Relaxed structures from a DFT study of gaseous GeCl2(thf); name: dichloro(tetrahydrofuran)germanium

They can include metastable forms and fragments. An ion may have rearranged or come apart. Learned potentials proposed many of the starting structures.

The neutral form of GeCl2(thf) (4 C, 2 Cl, 1 Ge, 8 H and 1 O atoms, singlet), relaxed in ωB97X-D3(BJ):
16
pbc="F F F"
Ge -2.61 -1.013 -0.233
Cl -3.3 -0.078 1.652
Cl -2.445 0.84 -1.482
C 1.287 0.683 0.545
C 1.218 0.157 -0.891
C 0.36 -1.088 -0.731
O -0.565 -0.771 0.348
C -0.126 0.434 1.052
H 2.021 0.109 1.133
H 1.557 1.747 0.604
H 2.203 -0.071 -1.323
H 0.705 0.882 -1.543
H 0.944 -1.968 -0.418
H -0.229 -1.341 -1.624
H -0.203 0.228 2.127
H -0.815 1.247 0.784

The cation of GeCl2(thf) (4 C, 2 Cl, 1 Ge, 8 H and 1 O atoms, charge +1, doublet), relaxed in ωB97X-D3(BJ):
16
pbc="F F F"
Ge -2.59 -0.685 0.076
Cl -2.517 -2.743 -0.366
Cl -3.154 -0.224 2.052
C 1.329 0.813 0.478
C 1.324 0.263 -0.952
C 0.231 -0.788 -0.921
O -0.734 -0.242 0.082
C -0.144 0.912 0.824
H 1.838 0.119 1.165
H 1.82 1.793 0.556
H 2.288 -0.178 -1.242
H 1.079 1.055 -1.677
H 0.558 -1.76 -0.527
H -0.315 -0.922 -1.864
H -0.39 0.766 1.882
H -0.624 1.822 0.435

The anion of GeCl2(thf) (4 C, 2 Cl, 1 Ge, 8 H and 1 O atoms, charge -1, doublet), relaxed in ωB97X-D3(BJ):
16
pbc="F F F"
Ge -2.183 -2.266 -0.941
Cl -0.278 -3.518 -0.549
Cl -1.514 -1.342 -2.955
C 1.013 0.082 -0.371
C -0.066 1.183 -0.489
C -0.613 1.298 0.942
O 0.435 0.842 1.793
C 0.976 -0.296 1.117
H 2.004 0.469 -0.654
H 0.787 -0.785 -1.008
H -0.851 0.904 -1.206
H 0.377 2.139 -0.813
H -0.874 2.324 1.246
H -1.501 0.649 1.062
H 0.324 -1.174 1.271
H 1.965 -0.507 1.553

The neutral form of GeCl(thf) (4 C, 1 Cl, 1 Ge, 8 H and 1 O atoms, doublet), relaxed in ωB97X-D3(BJ):
15
pbc="F F F"
Ge 1.195 0.254 -2.759
Cl 2.812 -0.284 -1.289
C -0.127 -0.82 0.974
C -0.587 0.632 1.136
C -0.122 1.261 -0.17
O -0.231 0.195 -1.157
C -0.416 -1.09 -0.494
H 0.955 -0.902 1.161
H -0.654 -1.521 1.637
H -1.684 0.685 1.224
H -0.148 1.132 2.011
H -0.739 2.099 -0.521
H 0.933 1.571 -0.122
H -1.458 -1.402 -0.671
H 0.27 -1.81 -0.96

The cation of GeCl(thf) (4 C, 1 Cl, 1 Ge, 8 H and 1 O atoms, charge +1, singlet), relaxed in ωB97X-D3(BJ):
15
pbc="F F F"
Ge 0.119 -2.396 1.746
Cl 1.637 -3.345 0.614
C -0.989 1.073 -0.343
C 0.442 0.994 -0.882
C 0.86 -0.435 -0.583
O 0.081 -0.777 0.645
C -0.898 0.3 0.957
H -1.328 2.104 -0.172
H -1.7 0.589 -1.031
H 0.506 1.207 -1.958
H 1.097 1.706 -0.355
H 1.92 -0.571 -0.342
H 0.551 -1.155 -1.354
H -0.471 0.891 1.78
H -1.829 -0.186 1.278

The anion of GeCl(thf) (4 C, 1 Cl, 1 Ge, 8 H and 1 O atoms, charge -1, triplet), relaxed in ωB97X-D3(BJ):
15
pbc="F F F"
Ge 3.779 -0.66 -0.827
Cl 2.021 0.002 -2.236
C -0.036 -0.897 0.636
C 0.259 0.598 0.89
C -0.751 1.321 -0.013
O -1.82 0.396 -0.217
C -1.176 -0.866 -0.393
H 0.85 -1.42 0.246
H -0.359 -1.4 1.562
H 0.098 0.86 1.949
H 1.296 0.852 0.623
H -1.179 2.235 0.429
H -0.283 1.571 -0.983
H -1.934 -1.652 -0.25
H -0.766 -0.937 -1.417
